Relaxed structures from a DFT study of C on Si's site next to a vacancy of Si in Si (Fd-3m)

They can include metastable forms, forms that only their symmetry keeps from distorting, and reference structures, such as a clean host or a free molecule. Many lattices were held, and may come from another functional. Learned potentials proposed many of the starting structures, and made any amorphous part.

A supercell with the defect (1 C and 214 Si atoms, charge -2), relaxed in r2SCAN:
215
Lattice="16.3327 0 0 0 0 16.3327 0 -16.3327 0" pbc="T T T"
Si 0.675 -15.658 0.676
Si 6.143 -15.657 0.699
Si 11.575 -15.651 0.676
Si 3.381 -12.943 0.659
Si 8.837 -12.929 0.663
Si 14.289 -12.935 0.668
Si 0.666 -10.23 0.657
Si 6.119 -10.211 0.675
Si 11.57 -10.189 0.663
Si 3.398 -7.492 0.681
Si 8.85 -7.477 0.68
Si 14.293 -7.482 0.678
Si 0.682 -4.78 0.692
Si 6.132 -4.758 0.689
Si 11.586 -4.743 0.692
Si 3.41 -2.05 0.697
Si 8.884 -2.03 0.687
Si 14.296 -2.038 0.68
Si 4.751 -14.298 2.028
Si 10.201 -14.285 2.026
Si 15.65 -14.291 2.039
Si 2.034 -11.575 2.033
Si 7.484 -11.566 2.037
Si 12.931 -11.551 2.018
Si 4.763 -8.847 2.043
Si 10.217 -8.825 2.043
Si 15.653 -8.844 2.039
Si 15.654 -3.402 2.047
Si 2.038 -0.682 2.046
Si 12.942 -0.67 2.048
Si 2.047 -6.129 2.061
Si 7.496 -6.114 2.051
Si 12.948 -6.089 2.071
Si 4.776 -3.398 2.066
Si 10.238 -3.38 2.071
Si 7.52 -0.674 2.075
Si 3.4 -15.654 3.405
Si 8.887 -15.639 3.446
Si 14.293 -15.641 3.417
Si 0.679 -12.932 3.404
Si 6.104 -12.927 3.388
Si 11.555 -12.907 3.369
Si 3.391 -10.205 3.4
Si 8.843 -10.19 3.396
Si 14.291 -10.204 3.399
Si 0.67 -7.47 3.43
Si 6.124 -7.477 3.406
Si 11.575 -7.458 3.415
Si 3.401 -4.754 3.429
Si 8.858 -4.744 3.415
Si 0.672 -2.04 3.413
Si 6.128 -2.03 3.438
Si 11.598 -2.011 3.45
Si 14.293 -4.698 3.471
Si 12.912 -14.246 4.733
Si 2.044 -14.296 4.765
Si 7.463 -14.284 4.752
Si 4.755 -11.563 4.765
Si 10.198 -11.554 4.751
Si 15.644 -11.571 4.761
Si 2.031 -8.85 4.779
Si 7.49 -8.826 4.772
Si 12.933 -8.837 4.765
Si 4.771 -6.116 4.782
Si 10.23 -6.081 4.786
Si 15.658 -6.078 4.812
Si 2.032 -3.389 4.791
Si 7.512 -3.38 4.79
Si 4.731 -0.683 4.801
Si 15.664 -0.668 4.783
Si 10.283 -0.636 4.842
Si 12.979 -3.272 4.888
Si 6.117 -15.651 6.131
Si 0.673 -15.628 6.133
Si 14.301 -12.957 6.11
Si 3.394 -12.933 6.125
Si 8.801 -12.9 6.102
Si 0.672 -10.23 6.134
Si 6.104 -10.183 6.124
Si 11.569 -10.208 6.124
Si 3.383 -7.468 6.137
Si 8.859 -7.459 6.132
Si 14.29 -7.473 6.137
Si 6.134 -4.744 6.141
Si 11.648 -15.563 6.217
Si 0.653 -4.676 6.204
Si 11.594 -4.704 6.154
Si 3.341 -2.026 6.194
Si 8.889 -2.017 6.153
Si 14.288 -1.803 6.328
Si 15.412 -14.542 7.461
Si 4.749 -14.3 7.491
Si 10.155 -14.246 7.458
Si 1.964 -11.662 7.502
Si 12.92 -11.6 7.464
Si 7.457 -11.548 7.484
Si 15.642 -8.858 7.489
Si 4.73 -8.849 7.498
Si 10.211 -8.838 7.487
Si 2.023 -6.1 7.502
Si 7.512 -6.093 7.504
Si 12.944 -6.094 7.499
Si 4.75 -3.399 7.499
Si 10.311 -3.291 7.539
Si 7.487 -0.675 7.492
Si 15.652 -3.255 7.605
Si 1.934 -0.683 7.58
Si 13.208 -0.082 7.83
Si 3.38 -15.666 8.845
Si 8.849 -15.647 8.849
Si 0.531 -13.113 8.776
Si 11.55 -12.964 8.829
Si 6.11 -12.934 8.846
Si 3.353 -10.256 8.833
Si 8.846 -10.209 8.843
Si 14.279 -10.243 8.833
Si 6.127 -7.483 8.847
Si 11.581 -7.473 8.846
Si 8.903 -4.708 8.849
Si 11.728 -1.831 8.841
Si 0.666 -7.486 8.85
Si 3.394 -4.759 8.869
Si 14.296 -4.719 8.855
Si 6.122 -2.041 8.853
Si 0.534 -1.882 9.156
Si 12.862 -14.586 9.936
Si 1.908 -14.422 10.192
Si 7.479 -14.292 10.206
Si 15.613 -11.67 10.158
Si 4.713 -11.609 10.206
Si 10.211 -11.581 10.195
Si 2.013 -8.881 10.199
Si 12.936 -8.858 10.196
Si 7.487 -8.847 10.208
Si 4.756 -6.138 10.215
Si 10.256 -6.079 10.212
Si 15.654 -6.105 10.21
Si 2.033 -3.382 10.216
Si 7.486 -3.407 10.211
Si 13.04 -3.257 10.205
Si 4.75 -0.691 10.214
Si 10.2 -0.688 10.221
C 15.94 -0.97 10.493
Si 0.532 -15.976 11.416
Si 14.232 -13.145 11.382
Si 14.597 -1.882 11.416
Si 3.315 -13.013 11.531
Si 0.642 -10.275 11.53
Si 11.647 -4.68 11.544
Si 6.117 -15.66 11.565
Si 11.557 -15.655 11.56
Si 8.847 -12.934 11.566
Si 6.102 -10.23 11.556
Si 11.579 -10.234 11.554
Si 3.387 -7.517 11.562
Si 8.877 -7.474 11.559
Si 14.294 -7.487 11.557
Si 0.695 -4.762 11.584
Si 6.134 -4.784 11.574
Si 3.414 -2.068 11.595
Si 8.841 -2.048 11.57
Si 15.638 -14.429 12.791
Si 12.944 -11.683 12.827
Si 13.027 -0.687 12.82
Si 4.733 -14.308 12.913
Si 10.207 -14.298 12.929
Si 2.019 -11.608 12.906
Si 7.479 -11.574 12.922
Si 4.756 -8.863 12.926
Si 10.226 -8.854 12.92
Si 15.645 -8.882 12.9
Si 2.04 -6.146 12.93
Si 7.508 -6.131 12.936
Si 12.948 -6.101 12.914
Si 4.784 -3.421 12.944
Si 10.234 -3.392 12.921
Si 15.657 -3.38 12.916
Si 2.036 -0.696 12.922
Si 7.484 -0.684 12.931
Si 0.642 -13.014 14.2
Si 14.279 -10.272 14.229
Si 11.637 -2.028 14.23
Si 3.401 -15.678 14.292
Si 8.85 -15.657 14.289
Si 14.288 -15.666 14.267
Si 6.106 -12.944 14.27
Si 11.571 -12.94 14.276
Si 3.386 -10.236 14.274
Si 8.846 -10.207 14.282
Si 0.673 -7.518 14.277
Si 6.125 -7.492 14.287
Si 11.582 -7.472 14.273
Si 3.404 -4.78 14.296
Si 8.873 -4.756 14.292
Si 14.315 -4.756 14.282
Si 0.702 -2.065 14.299
Si 6.138 -2.05 14.305
Si 2.023 -14.308 15.621
Si 7.477 -14.298 15.641
Si 12.936 -14.301 15.637
Si 4.756 -11.58 15.643
Si 10.213 -11.565 15.64
Si 15.652 -11.614 15.601
Si 2.039 -8.865 15.645
Si 12.941 -8.859 15.614
Si 15.66 -6.135 15.643
Si 12.946 -3.399 15.639
Si 10.248 -0.684 15.62
Si 15.658 -0.69 15.639
Si 7.488 -8.847 15.651
Si 4.77 -6.128 15.658
Si 10.228 -6.118 15.66
Si 2.05 -3.418 15.671
Si 7.512 -3.399 15.667
Si 4.776 -0.688 15.668
